Relaxed crystal structures

Al6TeO12 (R-3), relaxed in r2SCAN:
{"group": "R-3", "cell": {"a": 4.766, "c": 25.753}, "sites": [["Te", "3a", 0, 0, 0], ["Al", "6c", 0, 0, 0.1558], ["Al", "6c", 0, 0, 0.2569], ["Al", "6c", 0, 0, 0.4216], ["O", "18f", 0.3262, -0.0102, 0.043], ["O", "18f", 0.3633, 0.34, 0.1248]]}

B6TeO12 (Pnnm), relaxed in HSE06:
{"group": "Pnnm", "cell": {"a": 12.5, "b": 4.318, "c": 7.119}, "sites": [["Te", "2a", 0, 0, 0], ["B", "4g", 0.1994, 0.3501, 0], ["B", "8h", 0.2003, -0.1542, 0.1803], ["O", "4g", 0.0885, 0.3498, 0], ["O", "8h", 0.0899, -0.151, 0.1982], ["O", "4g", 0.2368, -0.3195, 0], ["O", "8h", 0.2455, 0.1804, 0.1661]]}

B6TeO12 (P6), relaxed in HSE06:
{"group": "P6", "cell": {"a": 9.237, "c": 4.25}, "sites": [["Te", "2b", "1/3", "2/3", 0.2978], ["B", "6d", 0.331, 0.0956, 0.0013], ["B", "6d", 0.3296, 0.2352, 0.4972], ["O", "6d", 0.4986, 0.154, 0.0574], ["O", "6d", 0.499, 0.3417, 0.5451], ["O", "6d", 0.2808, 0.2111, 0.1562], ["O", "6d", 0.2839, 0.0682, 0.6577]]}

WB6O12 (Pnnm), relaxed in HSE06:
{"group": "Pnnm", "cell": {"a": 12.69, "b": 4.321, "c": 7.132}, "sites": [["W", "2a", 0, 0, 0], ["B", "4g", 0.2005, 0.3509, 0], ["B", "8h", 0.2016, -0.1553, 0.1795], ["O", "4g", 0.0916, 0.3371, 0], ["O", "8h", 0.0929, -0.1539, 0.1889], ["O", "4g", 0.2388, -0.3208, 0], ["O", "8h", 0.2446, 0.1796, 0.1665]]}

Al6TeO12 (P-31c), relaxed in HSE06:
{"group": "P-31c", "cell": {"a": 4.756, "c": 17.162}, "sites": [["Te", "2c", "1/3", "2/3", 0.25], ["Al", "4f", "1/3", "2/3", 0.0164], ["Al", "4f", "2/3", "1/3", 0.1347], ["Al", "4e", 0, 0, 0.1182], ["O", "12i", 0.007, 0.6739, 0.1856], ["O", "12i", -0.0299, 0.3262, 0.0628]]}

Al6TeO12 (P-1), relaxed in HSE06:
{"group": "P-1", "cell": {"a": 5.355, "b": 6.784, "c": 10.712, "alpha": 105.94, "beta": 93.65, "gamma": 108.37}, "sites": [["Al", "1a", 0, 0, 0], ["Al", "1c", 0, 0.5, 0], ["Al", "2i", 0.6752, 0.8134, 0.1615], ["Te", "2i", 0.6408, 0.304, 0.1539], ["Al", "2i", 0.2565, 0.6299, 0.3215], ["Al", "2i", 0.2685, 0.1177, 0.3198], ["Al", "2i", 0.7164, 0.0731, 0.4208], ["Al", "2i", 0.7067, 0.5883, 0.4331], ["O", "2i", 0.2816, 0.1483, 0.1532], ["O", "2i", 0.9252, -0.0084, 0.3115], ["O", "2i", 0.6072, 0.843, 0.4961], ["O", "2i", 0.3711, 0.6651, 0.0156], ["O", "2i", 0.0086, 0.482, 0.1754], ["O", "2i", 0.6862, 0.3035, 0.3362], ["O", "2i", 0.735, 0.0556, 0.0995], ["O", "2i", 0.4186, 0.8913, 0.2842], ["O", "2i", 0.0585, 0.7186, 0.44], ["O", "2i", 0.9098, 0.7543, 0.0544], ["O", "2i", 0.58, 0.5779, 0.2383], ["O", "2i", 0.3082, 0.4283, 0.399]]}

Al6TeO12 (C2/m), relaxed in HSE06:
{"group": "C2/m", "cell": {"a": 13.508, "b": 8.721, "c": 10.047, "beta": 108.18}, "sites": [["Te", "2a", 0, 0, 0], ["Te", "4i", 0.5705, 0, 0.7328], ["Al", "4g", 0, 0.3338, 0], ["Al", "8j", 0.0717, 0.1534, 0.7221], ["Al", "4i", 0.1433, 0, 0.4788], ["Al", "8j", 0.1516, 0.3291, 0.477], ["Al", "4i", 0.705, 0, 0.2099], ["Al", "8j", 0.2037, 0.1728, 0.2123], ["O", "4i", 0.1433, 0, 0.1309], ["O", "8j", 0.1394, 0.334, 0.1293], ["O", "4i", 0.5352, 0, 0.9022], ["O", "8j", 0.0349, 0.165, 0.9006], ["O", "4i", 0.6145, 0, 0.5699], ["O", "8j", 0.1191, 0.1701, 0.5721], ["O", "4i", 0.1689, 0, 0.801], ["O", "8j", 0.1692, 0.3375, 0.8055], ["O", "4i", 0.9776, 0, 0.6626], ["O", "8j", 0.9795, 0.3322, 0.665], ["O", "4i", 0.7031, 0, 0.3902], ["O", "8j", 0.2071, 0.1661, 0.3892]]}

Al6TeO12 (P-1), relaxed in HSE06:
{"group": "P-1", "cell": {"a": 6.884, "b": 5.865, "c": 9.94, "alpha": 89.98, "beta": 107.33, "gamma": 77.66}, "sites": [["Al", "1a", 0, 0, 0], ["Al", "1c", 0, 0.5, 0], ["Te", "2i", 0.1424, 0.2133, 0.7324], ["Al", "2i", 0.1411, 0.7147, 0.7376], ["Al", "2i", 0.3038, 0.9146, 0.481], ["Al", "2i", 0.3007, 0.435, 0.4807], ["Al", "2i", 0.3924, 0.1509, 0.2067], ["Al", "2i", 0.4002, 0.6496, 0.2037], ["O", "2i", 0.2815, 0.9279, 0.1281], ["O", "2i", 0.2858, 0.4291, 0.1271], ["O", "2i", 0.0682, 0.2329, 0.8986], ["O", "2i", 0.0609, 0.7343, 0.8986], ["O", "2i", 0.2331, 0.1919, 0.5696], ["O", "2i", 0.2367, 0.6913, 0.5776], ["O", "2i", 0.3412, 0.9216, 0.8036], ["O", "2i", 0.3372, 0.4095, 0.8046], ["O", "2i", 0.9571, 0.0133, 0.6601], ["O", "2i", 0.9572, 0.5071, 0.6601], ["O", "2i", 0.4084, 0.1472, 0.3908], ["O", "2i", 0.4133, 0.6472, 0.3885]]}

Al6WO12 (P-1), relaxed in HSE06:
{"group": "P-1", "cell": {"a": 6.912, "b": 5.825, "c": 9.989, "alpha": 89.98, "beta": 107.19, "gamma": 77.78}, "sites": [["Al", "1a", 0, 0, 0], ["Al", "1c", 0, 0.5, 0], ["W", "2i", 0.1385, 0.2122, 0.7332], ["Al", "2i", 0.151, 0.7099, 0.7401], ["Al", "2i", 0.3056, 0.9178, 0.4832], ["Al", "2i", 0.3016, 0.4315, 0.4818], ["Al", "2i", 0.3909, 0.1517, 0.2066], ["Al", "2i", 0.3999, 0.6493, 0.2053], ["O", "2i", 0.2766, 0.9284, 0.129], ["O", "2i", 0.2784, 0.4319, 0.1286], ["O", "2i", 0.0731, 0.2318, 0.9006], ["O", "2i", 0.0654, 0.7338, 0.8971], ["O", "2i", 0.2333, 0.1923, 0.569], ["O", "2i", 0.2357, 0.6917, 0.5779], ["O", "2i", 0.3456, 0.9223, 0.8017], ["O", "2i", 0.3411, 0.4082, 0.8026], ["O", "2i", 0.9582, 0.018, 0.6597], ["O", "2i", 0.9591, 0.5013, 0.66], ["O", "2i", 0.4102, 0.1463, 0.3898], ["O", "2i", 0.4125, 0.6478, 0.3895]]}

Al6WO12 (P1), relaxed in HSE06:
{"group": "P1", "cell": {"a": 5.177, "b": 5.177, "c": 10.416, "alpha": 55.63, "beta": 55.42, "gamma": 55.06}, "sites": [["W", "1a", 0.3487, 0.3607, 0.1525], ["Al", "1a", 0.6386, 0.6275, 0.3392], ["Al", "1a", 0.8582, 0.8557, 0.4172], ["Al", "1a", 0.146, 0.1513, 0.575], ["Al", "1a", 0.3535, 0.3501, 0.6816], ["Al", "1a", 0.6596, 0.6809, 0.7999], ["Al", "1a", 0.825, 0.8701, 0.9229], ["O", "1a", 0.5904, 0.9246, 0.1313], ["O", "1a", 0.5562, 0.953, 0.6129], ["O", "1a", 0.9342, 0.2474, 0.2874], ["O", "1a", 0.9404, 0.2595, 0.7774], ["O", "1a", 0.2421, 0.5575, 0.4725], ["O", "1a", 0.2498, 0.5907, 0.9595], ["O", "1a", 0.4479, 0.0491, 0.3722], ["O", "1a", 0.4809, 0.049, 0.8542], ["O", "1a", 0.0668, 0.6974, 0.2392], ["O", "1a", 0.0689, 0.7478, 0.7174], ["O", "1a", 0.7154, 0.4709, 0.0314], ["O", "1a", 0.7472, 0.4425, 0.5298]]}
